Relaxed crystal structures

NdTaO4 (P21/c), relaxed in r2SCAN:
{"group": "P2_1/c", "cell": {"a": 7.615, "b": 5.49, "c": 7.721, "beta": 100}, "sites": [["Nd", "4e", 0.348, 0.7771, 0.1012], ["Ta", "4e", 0.1654, 0.2683, 0.3064], ["O", "4e", 0.1667, 0.1503, 0.0561], ["O", "4e", 0.0588, 0.5915, 0.2016], ["O", "4e", 0.3834, 0.4854, 0.3302], ["O", "4e", 0.3309, 0.0092, 0.3701]]}

NdNbO4 (P21/c), relaxed in r2SCAN:
{"group": "P2_1/c", "cell": {"a": 7.57, "b": 5.453, "c": 7.843, "beta": 99.4}, "sites": [["Nd", "4e", 0.3508, 0.772, 0.1047], ["Nb", "4e", 0.1639, 0.2732, 0.3252], ["O", "4e", 0.1659, 0.1431, 0.0579], ["O", "4e", 0.0587, 0.5883, 0.1998], ["O", "4e", 0.3846, 0.4905, 0.3334], ["O", "4e", 0.3316, 0.0124, 0.3708]]}

Nd4Ti3O12 (R-3), relaxed in r2SCAN:
{"group": "R-3", "cell": {"a": 5.521, "c": 25.732}, "sites": [["Nd", "6c", 0, 0, 0.1352], ["Nd", "6c", 0, 0, 0.2869], ["Ti", "3a", 0, 0, 0], ["Ti", "6c", 0, 0, 0.4249], ["O", "18f", 0.2341, 0.3337, 0.0414], ["O", "18f", 0.43, 0.0094, 0.1226]]}

Nd2Ti2O7 (Fd-3m), relaxed in r2SCAN:
{"group": "Fd-3m", "origin": 2, "cell": {"a": 10.324}, "sites": [["Nd", "16d", 0.5, 0.5, 0.5], ["Ti", "16c", 0, 0, 0], ["O", "48f", 0.3244, 0.125, 0.125], ["O", "8b", 0.375, 0.375, 0.375]]}

Nd2Zr2O7 (Fd-3m), relaxed in r2SCAN:
{"group": "Fd-3m", "origin": 2, "cell": {"a": 10.71}, "sites": [["Nd", "16d", 0.5, 0.5, 0.5], ["Zr", "16c", 0, 0, 0], ["O", "48f", 0.3343, 0.125, 0.125], ["O", "8b", 0.375, 0.375, 0.375]]}

Nd2Ti2O7 (P21/c), relaxed in r2SCAN:
{"group": "P2_1/c", "cell": {"a": 12.967, "b": 5.494, "c": 7.728, "beta": 98.1}, "sites": [["Nd", "4e", 0.1044, 0.7523, 0.0312], ["Nd", "4e", 0.41, 0.2173, 0.1085], ["Ti", "4e", 0.1175, 0.2521, 0.2707], ["Ti", "4e", 0.3212, 0.7415, 0.3372], ["O", "4e", 0.017, 0.5245, 0.2249], ["O", "4e", 0.225, 0.4524, 0.2452], ["O", "4e", 0.1863, 0.9422, 0.3162], ["O", "4e", 0.0944, 0.1876, 0.0171], ["O", "4e", 0.3027, 0.8379, 0.0682], ["O", "4e", 0.4311, 0.5128, 0.3377], ["O", "4e", 0.4091, 0.997, 0.3779]]}

NdTaO4 (P21), relaxed in r2SCAN:
{"group": "P2_1", "cell": {"a": 7.715, "b": 5.502, "c": 7.787, "beta": 104.16}, "sites": [["Nd", "2a", 0.3381, 0.79, 0.3143], ["Nd", "2a", 0.8443, 0.851, 0.3807], ["Ta", "2a", 0.0455, 0.2868, 0.1657], ["Ta", "2a", 0.5493, 0.2922, 0.1673], ["O", "2a", 0.0694, 0.9679, 0.0468], ["O", "2a", 0.4613, 0.9561, 0.0582], ["O", "2a", 0.0632, 0.5559, 0.3357], ["O", "2a", 0.608, 0.5738, 0.3058], ["O", "2a", 0.1206, 0.0765, 0.3781], ["O", "2a", 0.5772, 0.0924, 0.3961], ["O", "2a", 0.2915, 0.3749, 0.1589], ["O", "2a", 0.7975, 0.1957, 0.1803]]}

Nd2Ti3O9 (P-3c1), relaxed in r2SCAN:
{"group": "P-3c1", "cell": {"a": 5.461, "c": 13.239}, "sites": [["Nd", "4d", "1/3", "2/3", 0.9154], ["Ti", "2b", 0, 0, 0], ["Ti", "4d", "1/3", "2/3", 0.1723], ["O", "12g", 0.238, 0.3477, 0.0756], ["O", "6f", 0.4567, 0, 0.25]]}

Nd2Ti2O7 (P21), relaxed in PBEsol:
{"group": "P2_1", "cell": {"a": 7.636, "b": 5.452, "c": 13.047, "beta": 98.5}, "sites": [["Nd", "2a", 0.2817, 0.25, 0.1218], ["Nd", "2a", 0.7705, 0.2626, 0.089], ["Nd", "2a", 0.3508, 0.788, 0.382], ["Nd", "2a", 0.8549, 0.8599, 0.4293], ["Ti", "2a", 0.0313, 0.766, 0.1192], ["Ti", "2a", 0.5281, 0.7641, 0.1218], ["Ti", "2a", 0.0724, 0.2892, 0.3201], ["Ti", "2a", 0.5851, 0.2975, 0.3259], ["O", "2a", 0.7773, 0.8191, 0.1093], ["O", "2a", 0.2728, 0.6753, 0.0918], ["O", "2a", 0.0437, 0.026, 0.0191], ["O", "2a", 0.4665, 0.025, 0.0208], ["O", "2a", 0.1181, 0.9622, 0.2278], ["O", "2a", 0.4957, 0.9579, 0.2308], ["O", "2a", 0.0222, 0.448, 0.1827], ["O", "2a", 0.5675, 0.4442, 0.1812], ["O", "2a", 0.0779, 0.5587, 0.406], ["O", "2a", 0.6271, 0.5827, 0.3881], ["O", "2a", 0.1308, 0.0723, 0.4289], ["O", "2a", 0.5902, 0.0894, 0.4421], ["O", "2a", 0.3273, 0.3579, 0.3062], ["O", "2a", 0.8257, 0.1959, 0.3045]]}
